Relaxed structures from a DFT study of interstitial O in amorphous In-Ga oxide (In:Ga = 2:1)

They can include metastable forms and reference structures, such as a clean host or a free molecule. Learned potentials proposed many of the starting structures, and made any amorphous part.

A periodic cell (Ga24In48O109, charge -1, net moment 1 μB), relaxed in r2SCAN:
181
Lattice="13.109 0 0 0 13.109 0 0 0 13.109" pbc="T T T"
O 6.355 0.666 0.114
In 7.732 6.39 0.106
In 3.762 10.204 0.158
In 10.611 1.228 0.28
O 2.64 2.355 0.276
O 1.661 9.819 0.263
O 5.159 3.012 0.438
In 0.334 11.393 0.41
In 4.31 0.97 0.484
O 8.999 12.633 0.526
O 12.753 1.958 0.624
O 0.819 5.02 0.66
O 8.713 2.123 0.758
O 10.914 3.927 0.767
O 7.287 4.435 0.92
Ga 10.585 9.179 0.912
O 3.653 12.133 0.872
O 11.375 7.476 1.061
In 7.104 9.69 1.117
In 2.692 4.375 1.49
In 0.491 7.089 1.501
O 4.924 9.351 1.658
O 11.915 10.317 1.669
In 9.119 3.915 1.764
In 12.708 3.857 1.797
In 4.742 7.195 1.781
In 7.503 0.425 1.857
O 2.613 6.766 1.943
O 9.192 9.999 1.888
Ga 5.871 3.778 1.988
O 6.536 11.562 2.026
O 9.004 6.053 2.137
In 10.313 11.88 2.057
O 1.038 12.505 2.052
O 6.822 7.603 2.198
O 11.18 0.633 2.355
O 4.441 4.844 2.513
Ga 2.82 12.461 2.478
In 0.122 1.156 2.643
O 3.75 0.933 2.736
Ga 10.703 6.618 2.724
O 12.407 5.753 2.845
O 1.547 3.187 2.88
O 6.385 2.222 2.994
O 0.72 8.553 2.96
Ga 7.631 6.54 3.434
O 8.798 0.024 3.48
O 11.98 2.9 3.494
O 10.524 8.314 3.5
O 9.203 3.192 3.629
In 5.469 10.76 3.607
O 3.347 11.134 3.639
O 6.574 4.978 3.697
In 12.46 9.87 3.72
In 2.396 7.708 3.816
Ga 9.374 9.78 3.854
In 10.321 1.56 4.131
O 4.41 7.197 4.109
O 10.723 11.077 4.085
O 7.659 10.413 4.248
In 4.914 1.253 4.425
O 10.261 5.774 4.426
O 0.94 0.991 4.528
Ga 4.731 5.372 4.46
In 7.482 3.308 4.644
Ga 1.943 2.643 4.669
In 12.051 4.64 4.761
O 0.575 11.329 4.779
O 5.805 12.546 4.928
O 3.323 4.291 5.133
O 7.687 7.231 5.114
O 1.409 6.503 5.157
Ga 2.309 10.831 5.153
In 7.963 12.395 5.287
O 2.482 9.015 5.503
O 5.268 9.715 5.518
In 10.443 7.498 5.6
O 12.156 8.891 5.643
O 11.449 0.732 5.672
O 3.283 1.764 5.737
O 5.957 2.507 5.819
O 0.736 3.693 5.751
O 9.441 9.336 5.775
Ga 0.022 12.897 5.76
O 8.685 1.384 5.879
In 7.358 9.259 6.039
O 10.939 3.381 6.13
O 5.318 5.845 6.232
O 7.964 4.484 6.348
Ga 1.754 5.165 6.354
O 11.837 6.023 6.422
In 4.48 7.934 6.391
In 0.774 8.064 6.519
O 3.021 11.775 6.534
In 11.04 10.492 6.622
Ga 7.142 6.17 6.739
In 5.092 11.567 6.931
O 9.554 11.956 6.919
In 4.237 3.381 6.999
O 7.136 11.237 6.972
Ga 10.062 0.614 7.08
In 12.494 2.488 7.124
O 0.771 0.889 7.23
In 9.92 4.796 7.203
O 12.444 11.862 7.214
O 9.256 6.881 7.276
O 6.503 7.954 7.424
In 7.505 2.474 7.468
In 2.838 0.503 7.603
O 0.627 6.277 7.589
O 2.941 4.912 7.745
O 0.791 9.603 7.861
O 4.938 0.365 7.959
O 3.179 7.795 8.042
O 8.49 0.739 8.413
O 11.2 1.258 8.417
O 5.834 3.322 8.387
O 10.753 9.295 8.355
O 4.585 10.261 8.516
O 3.011 2.348 8.602
O 0.099 3.729 8.633
O 8.934 3.486 8.663
O 7.087 5.859 8.79
Ga 10.229 7.555 8.805
In 2.583 10.009 8.799
In 8.163 11.733 8.757
Ga 2.992 6.237 9.021
In 13.013 12.934 8.967
O 10.646 5.611 9.058
Ga 7.066 7.797 9.224
O 2.121 12.196 9.227
In 12.771 5.669 9.337
Ga 1.466 2.837 9.444
O 7.581 9.748 9.435
In 12.562 9.579 9.468
Ga 5.96 4.606 9.784
In 5.489 1.083 9.877
In 9.583 1.85 9.92
O 8.813 7.551 10.049
O 11.903 7.629 9.957
O 6.482 12.28 10.071
O 0.609 1.364 10.181
In 8.867 5.185 10.169
O 4.428 5.698 10.165
O 1.591 6.215 10.226
O 12.131 11.49 10.176
O 1.325 9.497 10.443
In 5.64 10.305 10.367
O 5.807 8.123 10.544
O 5.398 3.017 10.825
O 9.226 11.542 10.764
O 7.644 1.451 10.933
Ga 2.777 12.409 10.982
O 1.702 3.562 11.145
O 9.741 3.471 11.23
O 3.895 0.765 11.308
O 10.719 0.842 11.33
O 7.157 4.858 11.303
In 8.686 9.436 11.282
O 3.827 10.897 11.283
Ga 10.902 12.096 11.378
O 12.429 5.2 11.463
Ga 4.705 6.974 11.564
In 3.727 3.467 11.854
Ga 1.315 5.389 11.925
Ga 1.728 8.609 11.94
In 7.595 12.585 11.944
In 11.491 7.295 11.979
Ga 10.893 4.466 12.148
O 9.775 5.997 12.143
In 1.027 1.609 12.219
O 3.499 8.219 12.192
O 10.725 9.321 12.15
O 6.913 10.535 12.229
O 1.383 12.65 12.163
In 7.085 2.855 12.394
O 0.544 7.321 12.504
O 3.131 5.292 12.64
O 5.632 6.601 13.084
O 8.321 8.354 13.053
O 11.585 12.237 13.083

A periodic cell (Ga24In48O109, charge -1, net moment 1 μB), relaxed in HSE06:
181
Lattice="13.109 0 0 0 13.109 0 0 0 13.109" pbc="T T T"
O 6.36 0.593 0.132
In 3.758 10.182 0.119
In 10.601 1.219 0.283
O 2.676 2.314 0.27
In 7.719 6.454 0.26
O 1.666 9.819 0.255
O 5.218 2.965 0.372
In 0.347 11.394 0.412
In 4.329 0.93 0.457
O 9.018 12.636 0.542
O 12.766 1.941 0.626
O 8.696 2.122 0.738
O 0.782 4.989 0.67
O 10.89 3.878 0.758
O 3.656 12.101 0.839
O 7.288 4.449 0.923
Ga 10.61 9.186 0.931
O 11.364 7.474 1.085
In 7.095 9.724 1.092
In 2.657 4.391 1.511
In 0.473 7.064 1.527
O 4.956 9.321 1.561
In 4.723 7.19 1.742
O 11.934 10.328 1.678
In 12.675 3.837 1.801
In 9.102 3.894 1.765
In 7.513 0.416 1.853
Ga 5.854 3.748 1.943
O 2.571 6.732 1.945
O 9.205 9.999 1.891
O 1.062 12.509 2.041
O 6.845 7.548 2.15
O 6.546 11.543 2.058
In 10.328 11.876 2.056
O 9.009 6.025 2.185
O 11.179 0.632 2.348
O 4.433 4.784 2.486
Ga 2.847 12.429 2.45
In 0.122 1.142 2.628
O 3.796 0.881 2.714
O 12.389 5.73 2.849
Ga 10.699 6.618 2.756
O 1.537 3.172 2.881
O 6.381 2.235 2.982
O 0.721 8.535 2.982
O 8.789 0.037 3.485
O 11.962 2.9 3.501
Ga 7.61 6.546 3.461
O 10.529 8.318 3.516
O 9.175 3.177 3.631
In 5.492 10.792 3.647
O 3.369 11.104 3.619
O 6.545 5.005 3.728
In 12.478 9.875 3.73
In 2.415 7.711 3.817
O 4.426 7.207 3.936
Ga 9.392 9.794 3.86
In 10.309 1.554 4.122
O 10.744 11.083 4.066
O 7.685 10.439 4.273
In 4.915 1.261 4.407
Ga 4.722 5.425 4.443
O 0.902 0.999 4.519
O 10.286 5.794 4.466
In 7.453 3.337 4.633
Ga 1.909 2.638 4.668
In 12.038 4.629 4.773
O 0.6 11.331 4.776
O 5.816 12.568 4.933
O 7.7 7.266 5.119
Ga 2.334 10.832 5.146
O 3.359 4.325 5.152
O 1.458 6.537 5.191
In 7.963 12.419 5.297
O 2.517 9.019 5.521
O 5.291 9.725 5.531
In 10.472 7.519 5.613
O 11.429 0.741 5.668
O 3.274 1.777 5.7
O 12.173 8.912 5.654
Ga 0.005 12.901 5.748
O 5.961 2.493 5.803
O 0.74 3.71 5.752
O 9.462 9.351 5.781
O 8.682 1.379 5.895
In 7.384 9.288 6.045
O 10.95 3.414 6.172
O 5.29 6.024 6.192
O 7.935 4.52 6.335
Ga 1.756 5.182 6.372
O 11.883 6.043 6.418
In 4.49 8.028 6.514
In 0.782 8.077 6.529
O 3.065 11.833 6.471
Ga 7.117 6.21 6.731
In 11.041 10.492 6.651
In 5.1 11.595 6.948
O 9.559 11.96 6.946
In 4.198 3.361 6.986
O 7.136 11.267 6.978
Ga 10.056 0.622 7.084
In 12.487 2.495 7.146
O 0.755 0.889 7.221
In 9.883 4.809 7.208
O 12.447 11.863 7.197
O 9.296 6.893 7.273
O 6.543 8.01 7.442
In 7.489 2.487 7.458
In 2.821 0.495 7.593
O 0.614 6.291 7.597
O 2.953 4.93 7.748
O 0.815 9.588 7.893
O 4.913 0.371 7.983
O 3.189 7.814 8.132
O 5.82 3.392 8.31
O 8.479 0.754 8.421
O 11.193 1.261 8.418
O 10.789 9.275 8.354
O 4.576 10.256 8.494
O 2.962 2.344 8.554
O 8.909 3.491 8.647
O 0.097 3.724 8.648
O 7.083 5.893 8.776
Ga 10.245 7.547 8.815
In 8.172 11.75 8.76
In 2.59 9.972 8.869
Ga 2.978 6.223 9.049
In 13.017 12.922 8.952
O 10.636 5.605 9.061
Ga 7.097 7.812 9.23
O 2.118 12.174 9.213
In 12.763 5.663 9.342
O 7.609 9.77 9.444
Ga 1.45 2.814 9.457
In 12.569 9.563 9.479
Ga 5.939 4.601 9.747
In 5.474 1.046 9.899
In 9.568 1.864 9.914
O 11.899 7.619 9.98
O 8.828 7.562 10.052
O 12.121 11.486 10.149
O 6.493 12.278 10.062
O 0.61 1.333 10.188
In 8.854 5.201 10.181
O 4.436 5.72 10.173
O 1.572 6.169 10.246
In 5.66 10.321 10.343
O 5.828 8.158 10.534
O 1.307 9.47 10.474
O 5.33 2.991 10.748
O 9.237 11.55 10.77
O 7.629 1.443 10.942
Ga 2.768 12.381 10.969
O 1.702 3.518 11.159
O 9.738 3.487 11.2
O 7.136 4.776 11.233
O 3.82 10.859 11.238
O 3.904 0.705 11.306
O 10.685 0.851 11.338
In 8.693 9.45 11.289
Ga 10.915 12.114 11.363
O 12.41 5.186 11.468
Ga 4.744 7.008 11.538
In 3.735 3.457 11.875
Ga 1.291 5.341 11.938
In 7.614 12.59 11.941
In 11.476 7.282 11.997
Ga 1.708 8.572 11.967
In 1.048 1.588 12.23
Ga 10.87 4.465 12.154
O 9.76 5.995 12.169
O 3.485 8.192 12.172
O 10.713 9.295 12.171
O 6.928 10.562 12.212
O 1.385 12.634 12.154
In 7.098 2.877 12.354
O 0.517 7.305 12.537
O 3.092 5.239 12.667
O 8.282 8.383 13.041
O 5.625 6.576 13.064
O 11.605 12.23 13.064

A periodic cell (Ga24In48O109, charge -1, net moment 1 μB), relaxed in HSE06:
181
Lattice="13.109 0 0 0 13.109 0 0 0 13.109" pbc="T T T"
O 6.333 0.576 0.139
In 3.711 10.175 0.142
O 1.628 9.787 0.249
In 10.552 1.297 0.284
O 2.683 2.3 0.285
O 5.224 2.964 0.421
In 0.346 11.382 0.386
In 4.309 0.911 0.489
O 9.01 12.674 0.52
O 12.792 1.901 0.62
O 0.779 4.957 0.619
O 10.856 3.74 0.661
O 8.628 2.151 0.768
O 7.288 4.505 0.929
Ga 10.587 9.132 0.927
O 3.62 12.088 0.889
O 11.338 7.439 1.084
In 7.061 9.623 1.081
In 2.643 4.412 1.533
In 0.449 7.079 1.466
O 4.883 9.319 1.604
O 11.935 10.27 1.638
In 12.653 3.794 1.708
In 9.104 3.941 1.76
In 4.673 7.19 1.787
O 9.172 9.987 1.818
In 7.492 0.367 1.85
In 10.383 11.847 1.915
Ga 5.859 3.799 1.962
O 2.516 6.702 1.979
O 6.53 11.494 2.027
O 1.015 12.476 2.049
O 6.758 7.613 2.202
O 11.133 0.646 2.318
O 9.084 5.989 2.33
O 4.44 4.862 2.477
Ga 2.795 12.408 2.498
In 0.09 1.123 2.624
O 3.754 0.864 2.743
O 12.418 5.682 2.72
Ga 10.759 6.62 2.818
O 1.559 3.194 2.904
O 6.35 2.263 2.998
O 0.622 8.467 3.012
Ga 7.614 6.562 3.389
O 8.715 0.111 3.519
O 12.011 2.901 3.473
O 10.45 8.341 3.511
O 9.216 3.231 3.64
In 5.439 10.757 3.603
O 6.558 5.008 3.704
In 12.421 9.874 3.721
O 3.313 11.075 3.664
Ga 9.345 9.848 3.802
In 2.219 7.518 3.9
O 10.698 11.126 3.946
In 10.297 1.559 4.082
O 4.271 7.188 4.073
O 7.643 10.442 4.25
In 4.932 1.234 4.394
O 0.923 0.941 4.492
Ga 4.762 5.414 4.456
Ga 1.946 2.555 4.644
In 7.456 3.31 4.606
O 10.693 5.871 4.613
In 12.393 4.68 4.68
O 0.549 11.299 4.796
O 5.795 12.533 4.925
O 3.385 4.342 5.149
O 1.052 6.273 5.136
O 7.842 7.279 5.051
Ga 2.266 10.721 5.173
In 7.953 12.413 5.296
O 2.35 8.879 5.54
O 5.247 9.703 5.519
In 10.204 7.561 5.595
O 11.454 0.844 5.668
O 3.303 1.739 5.692
O 12.093 8.957 5.659
Ga 13.1 12.897 5.748
O 5.972 2.464 5.81
O 0.859 3.612 5.795
O 9.415 9.448 5.797
O 8.729 1.456 5.911
In 7.339 9.315 6.03
O 11.266 3.749 6.223
O 5.407 6.008 6.157
O 7.925 4.475 6.3
Ga 1.891 5.101 6.378
In 4.499 7.949 6.443
O 3.006 11.714 6.515
In 0.62 7.976 6.615
Ga 7.205 6.222 6.739
In 11.011 10.482 6.744
In 5.075 11.57 6.937
O 9.541 11.998 6.868
In 4.259 3.258 7.005
O 7.12 11.27 6.982
Ga 10.075 0.633 7.074
O 0.771 0.859 7.214
In 12.541 2.498 7.172
In 9.83 4.753 7.17
O 11.683 7.215 7.203
O 12.387 11.907 7.212
O 9.107 6.782 7.27
In 7.494 2.453 7.449
O 6.559 8.005 7.423
In 2.819 0.437 7.597
O 3.159 4.884 7.717
O 1.056 6.267 7.729
O 0.748 9.573 7.895
O 4.911 0.363 7.95
O 3.313 7.854 8.146
O 8.488 0.729 8.424
O 11.189 1.307 8.406
O 5.844 3.267 8.401
O 10.641 9.433 8.52
O 4.562 10.32 8.543
O 2.986 2.288 8.563
O 8.913 3.48 8.619
O 0.18 3.754 8.642
Ga 10.329 7.56 8.709
O 7.046 5.849 8.798
In 2.573 9.944 8.798
In 8.154 11.737 8.769
Ga 2.876 6.235 8.948
O 10.702 5.588 8.955
In 13.041 12.918 8.968
Ga 7.095 7.801 9.217
O 2.107 12.169 9.219
In 12.832 5.712 9.297
Ga 1.492 2.805 9.466
In 12.535 9.593 9.516
O 7.591 9.759 9.454
Ga 5.902 4.621 9.767
In 5.479 1.085 9.874
In 9.555 1.848 9.909
O 8.859 7.523 9.97
O 11.916 7.627 9.973
In 8.868 5.222 10.095
O 6.477 12.286 10.066
O 0.598 1.35 10.187
O 4.382 5.703 10.159
O 12.132 11.524 10.194
O 1.597 6.201 10.301
In 5.65 10.304 10.367
O 5.84 8.126 10.546
O 1.307 9.505 10.452
O 5.388 3.034 10.823
O 9.224 11.562 10.773
O 7.625 1.444 10.951
Ga 2.793 12.375 10.962
O 9.699 3.502 11.138
O 1.747 3.5 11.163
O 3.907 0.729 11.289
O 7.168 4.885 11.295
In 8.694 9.417 11.268
O 3.848 10.882 11.294
O 10.686 0.88 11.358
O 12.418 5.159 11.422
Ga 10.888 12.141 11.374
Ga 4.665 6.997 11.505
In 3.759 3.463 11.918
Ga 1.305 5.302 11.921
Ga 1.681 8.567 11.924
In 7.582 12.57 11.937
In 11.463 7.265 11.971
Ga 10.877 4.437 12.08
O 9.781 5.968 12.117
O 1.402 12.624 12.147
In 1.076 1.574 12.224
O 3.45 8.208 12.151
O 10.673 9.265 12.168
O 6.944 10.529 12.218
In 7.088 2.857 12.385
O 0.476 7.321 12.511
O 3.095 5.237 12.693
In 7.596 6.336 12.996
O 8.209 8.271 12.976
O 5.525 6.601 13.064
O 11.588 12.217 13.076

A periodic cell (Ga24In48O109, charge -2), relaxed in r2SCAN:
181
Lattice="13.109 0 0 0 13.109 0 0 0 13.109" pbc="T T T"
O 6.315 0.606 0.11
In 3.718 10.174 0.159
In 10.569 1.305 0.279
O 2.666 2.344 0.277
O 1.624 9.781 0.257
O 5.198 2.991 0.431
In 0.326 11.381 0.373
In 4.285 0.935 0.471
O 8.987 12.665 0.498
O 12.801 1.905 0.616
O 0.772 4.97 0.603
O 10.866 3.72 0.654
O 8.621 2.134 0.788
O 7.285 4.493 0.931
Ga 10.565 9.143 0.907
O 3.618 12.097 0.9
O 11.335 7.453 1.07
In 7.083 9.652 1.084
In 2.644 4.416 1.51
In 0.449 7.101 1.457
O 11.917 10.287 1.622
In 12.659 3.807 1.714
In 9.114 3.944 1.745
O 4.893 9.329 1.654
In 7.475 0.405 1.838
In 4.663 7.183 1.796
O 9.167 9.992 1.836
Ga 5.863 3.799 1.973
O 2.517 6.695 1.992
O 6.521 11.527 2.014
In 10.332 11.873 1.954
O 1.004 12.455 2.056
O 6.78 7.57 2.155
O 11.148 0.658 2.325
O 9.073 6.005 2.298
O 4.439 4.868 2.485
Ga 2.784 12.406 2.513
In 0.114 1.134 2.623
O 3.721 0.886 2.745
O 12.412 5.702 2.717
Ga 10.749 6.628 2.818
O 1.554 3.201 2.894
O 6.364 2.239 2.99
O 0.656 8.504 2.985
Ga 7.616 6.553 3.4
O 8.745 0.092 3.484
O 12.022 2.911 3.488
O 10.477 8.333 3.508
O 9.242 3.256 3.635
In 5.435 10.726 3.585
O 6.566 4.982 3.693
In 12.449 9.925 3.685
O 3.306 11.064 3.67
Ga 9.366 9.805 3.827
In 2.201 7.51 3.925
O 10.683 11.137 3.971
In 10.319 1.577 4.092
O 4.273 7.181 4.106
O 7.645 10.407 4.228
In 4.934 1.223 4.389
O 0.958 0.955 4.492
Ga 4.763 5.392 4.459
Ga 1.973 2.58 4.641
In 7.487 3.3 4.615
O 10.655 5.867 4.606
In 12.384 4.699 4.699
O 0.579 11.333 4.781
O 5.803 12.517 4.909
O 3.351 4.324 5.114
O 0.999 6.238 5.118
O 7.746 7.264 5.059
Ga 2.265 10.69 5.187
In 7.975 12.383 5.265
O 5.24 9.695 5.514
O 2.34 8.851 5.577
O 12.13 9.026 5.572
O 11.483 0.845 5.674
O 3.311 1.729 5.706
In 10.428 7.571 5.687
Ga 0.027 12.905 5.75
O 5.979 2.463 5.804
O 0.862 3.602 5.808
O 9.432 9.397 5.794
O 8.746 1.453 5.88
In 7.351 9.268 6.021
O 11.221 3.716 6.205
O 5.395 5.933 6.175
O 7.952 4.46 6.318
Ga 1.914 5.093 6.367
In 4.487 7.924 6.437
O 2.995 11.686 6.534
In 0.492 7.941 6.634
Ga 7.212 6.207 6.721
In 11.035 10.489 6.711
O 9.558 11.992 6.833
In 5.087 11.559 6.912
In 4.282 3.233 7.016
O 7.138 11.245 6.958
Ga 10.085 0.628 7.07
O 0.79 0.87 7.215
In 12.541 2.497 7.152
In 9.871 4.79 7.231
O 12.412 11.912 7.214
O 9.11 6.798 7.258
O 11.741 7 7.321
In 7.516 2.449 7.445
O 6.534 7.98 7.425
In 2.826 0.429 7.607
O 3.194 4.854 7.715
O 1.195 6.29 7.715
O 4.93 0.374 7.913
O 0.729 9.565 7.888
O 3.395 7.868 8.213
O 8.505 0.709 8.403
O 11.2 1.299 8.411
O 5.857 3.221 8.429
O 10.636 9.429 8.494
O 4.566 10.343 8.541
O 3.001 2.282 8.598
O 8.914 3.459 8.642
O 0.172 3.797 8.608
Ga 10.368 7.519 8.682
O 7.038 5.831 8.797
In 2.571 9.931 8.765
In 8.159 11.719 8.751
Ga 2.86 6.236 8.929
In 13.031 12.935 8.974
O 10.615 5.524 9.115
In 12.783 5.784 9.171
Ga 7.091 7.787 9.215
O 2.098 12.172 9.22
Ga 1.486 2.851 9.444
O 7.571 9.752 9.435
In 12.52 9.605 9.521
Ga 5.892 4.613 9.77
In 5.479 1.099 9.857
In 9.549 1.85 9.914
O 8.86 7.538 9.971
O 11.911 7.641 9.99
O 6.465 12.279 10.047
In 8.814 5.223 10.15
O 0.582 1.393 10.167
O 4.353 5.663 10.174
O 12.133 11.535 10.212
O 1.558 6.228 10.27
In 5.638 10.286 10.365
O 1.31 9.538 10.455
O 5.837 8.099 10.556
O 5.388 3.029 10.84
O 9.218 11.56 10.76
O 7.61 1.437 10.926
Ga 2.786 12.371 10.961
O 1.733 3.539 11.148
O 9.592 3.458 11.248
In 8.714 9.405 11.235
O 3.89 0.734 11.287
O 10.706 0.886 11.341
O 7.11 4.908 11.321
O 3.841 10.882 11.304
O 12.385 5.168 11.407
Ga 10.876 12.14 11.384
Ga 4.651 6.968 11.513
In 3.75 3.525 11.896
Ga 1.26 5.345 11.894
Ga 1.688 8.575 11.91
In 7.562 12.567 11.924
In 11.448 7.247 11.971
Ga 10.854 4.425 12.063
O 10.704 9.295 12.146
O 1.39 12.636 12.142
In 1.071 1.601 12.199
O 9.745 5.958 12.171
O 3.46 8.213 12.166
O 6.923 10.518 12.211
In 7.095 2.869 12.377
O 0.488 7.317 12.492
O 3.081 5.305 12.673
O 8.276 8.308 13
In 7.612 6.374 13.086
O 5.527 6.603 13.075
O 11.571 12.251 13.087

A periodic cell (Ga24In48O109, charge -2), relaxed in HSE06:
181
Lattice="13.109 0 0 0 13.109 0 0 0 13.109" pbc="T T T"
O 6.319 0.539 0.144
In 3.716 10.159 0.13
O 1.629 9.789 0.246
In 10.544 1.303 0.284
O 2.688 2.289 0.267
O 5.237 2.95 0.4
In 0.346 11.387 0.374
In 4.302 0.9 0.463
O 9.006 12.672 0.516
O 12.8 1.899 0.616
O 0.746 4.949 0.609
O 10.843 3.705 0.654
O 8.603 2.141 0.776
O 7.28 4.503 0.944
Ga 10.596 9.133 0.929
O 3.615 12.073 0.876
O 11.332 7.437 1.087
In 7.069 9.642 1.068
In 2.618 4.441 1.531
In 0.433 7.077 1.475
O 4.905 9.301 1.58
O 11.941 10.285 1.625
In 12.633 3.795 1.712
In 7.488 0.379 1.845
In 9.098 3.936 1.755
In 4.657 7.176 1.777
O 9.179 9.976 1.826
In 10.366 11.852 1.925
Ga 5.845 3.778 1.951
O 2.487 6.678 1.989
O 6.537 11.486 2.042
O 1.023 12.47 2.043
O 6.788 7.537 2.119
O 11.138 0.651 2.315
O 9.082 5.976 2.351
O 4.435 4.845 2.458
Ga 2.805 12.385 2.494
In 0.102 1.126 2.611
O 3.763 0.841 2.736
O 12.401 5.68 2.725
Ga 10.747 6.624 2.843
O 1.556 3.191 2.891
O 6.349 2.259 3
O 0.655 8.493 2.99
Ga 7.605 6.559 3.401
O 8.721 0.114 3.506
O 12.009 2.908 3.483
O 10.488 8.337 3.518
O 9.21 3.226 3.636
In 5.455 10.752 3.622
O 6.543 5.007 3.716
In 12.464 9.922 3.696
O 3.327 11.049 3.658
Ga 9.381 9.816 3.825
In 2.215 7.522 3.92
O 10.7 11.138 3.936
O 4.279 7.195 3.997
In 10.305 1.565 4.084
O 7.673 10.432 4.256
In 4.936 1.233 4.387
O 0.924 0.962 4.482
Ga 4.762 5.442 4.454
Ga 1.944 2.572 4.636
In 7.459 3.326 4.612
O 10.691 5.888 4.636
In 12.384 4.689 4.701
O 0.598 11.337 4.777
O 5.811 12.536 4.922
O 7.745 7.295 5.049
O 3.375 4.37 5.124
O 1.02 6.266 5.124
Ga 2.286 10.7 5.184
In 7.974 12.402 5.284
O 5.263 9.705 5.53
O 2.368 8.86 5.577
O 12.148 9.045 5.587
O 11.463 0.845 5.666
O 3.308 1.756 5.678
In 10.46 7.589 5.702
Ga 0.013 12.908 5.741
O 5.978 2.465 5.807
O 0.864 3.621 5.798
O 9.454 9.402 5.795
O 8.735 1.447 5.906
In 7.376 9.29 6.026
O 11.236 3.74 6.23
O 5.386 6.05 6.156
O 7.937 4.484 6.311
Ga 1.933 5.109 6.353
In 4.509 7.987 6.518
O 3.031 11.738 6.489
In 0.508 7.947 6.643
Ga 7.219 6.245 6.703
In 11.034 10.492 6.73
In 5.093 11.579 6.933
O 9.558 11.995 6.851
In 4.266 3.231 7.015
O 7.137 11.264 6.972
Ga 10.079 0.633 7.074
O 0.778 0.873 7.206
In 12.536 2.504 7.164
In 9.854 4.792 7.227
O 9.126 6.8 7.244
O 12.413 11.913 7.202
O 11.758 7.027 7.336
In 7.511 2.462 7.442
O 6.572 8.015 7.439
In 2.816 0.429 7.606
O 3.203 4.863 7.709
O 1.195 6.287 7.716
O 4.911 0.378 7.941
O 0.754 9.555 7.907
O 3.382 7.871 8.25
O 8.5 0.716 8.422
O 11.195 1.304 8.406
O 5.854 3.248 8.406
O 10.657 9.423 8.494
O 4.557 10.336 8.531
O 2.964 2.284 8.565
O 8.909 3.46 8.628
O 0.163 3.788 8.622
Ga 10.38 7.517 8.685
O 7.043 5.847 8.806
In 2.574 9.91 8.819
In 8.16 11.733 8.763
Ga 2.848 6.222 8.935
In 13.036 12.925 8.961
O 10.61 5.529 9.103
In 12.779 5.779 9.169
Ga 7.113 7.797 9.222
O 2.1 12.165 9.212
Ga 1.468 2.832 9.454
In 12.524 9.593 9.517
O 7.589 9.771 9.45
Ga 5.882 4.621 9.761
In 5.484 1.091 9.871
In 9.54 1.857 9.912
O 8.872 7.548 9.967
O 11.913 7.635 10.003
O 6.474 12.284 10.05
In 8.814 5.237 10.147
O 0.579 1.367 10.172
O 4.359 5.689 10.165
O 12.123 11.533 10.186
O 1.542 6.18 10.273
In 5.653 10.302 10.353
O 5.846 8.127 10.544
O 1.291 9.519 10.47
O 5.359 3.035 10.813
O 9.224 11.565 10.773
O 7.593 1.438 10.945
Ga 2.791 12.364 10.952
O 1.731 3.498 11.159
O 9.593 3.47 11.222
In 8.71 9.411 11.249
O 3.914 0.703 11.279
O 7.114 4.893 11.313
O 3.841 10.866 11.277
O 10.677 0.89 11.355
O 12.372 5.156 11.416
Ga 10.886 12.15 11.372
Ga 4.66 7 11.483
In 3.749 3.492 11.921
Ga 1.245 5.301 11.897
Ga 1.665 8.559 11.928
In 7.572 12.567 11.93
In 11.442 7.235 11.977
Ga 10.837 4.425 12.069
O 3.439 8.205 12.135
O 1.397 12.629 12.131
In 1.074 1.583 12.208
O 9.741 5.957 12.169
O 10.679 9.26 12.17
O 6.935 10.536 12.208
In 7.103 2.889 12.361
O 0.468 7.311 12.516
O 3.049 5.247 12.686
O 8.206 8.295 12.964
In 7.567 6.374 13.093
O 5.49 6.582 13.052
O 11.588 12.23 13.071
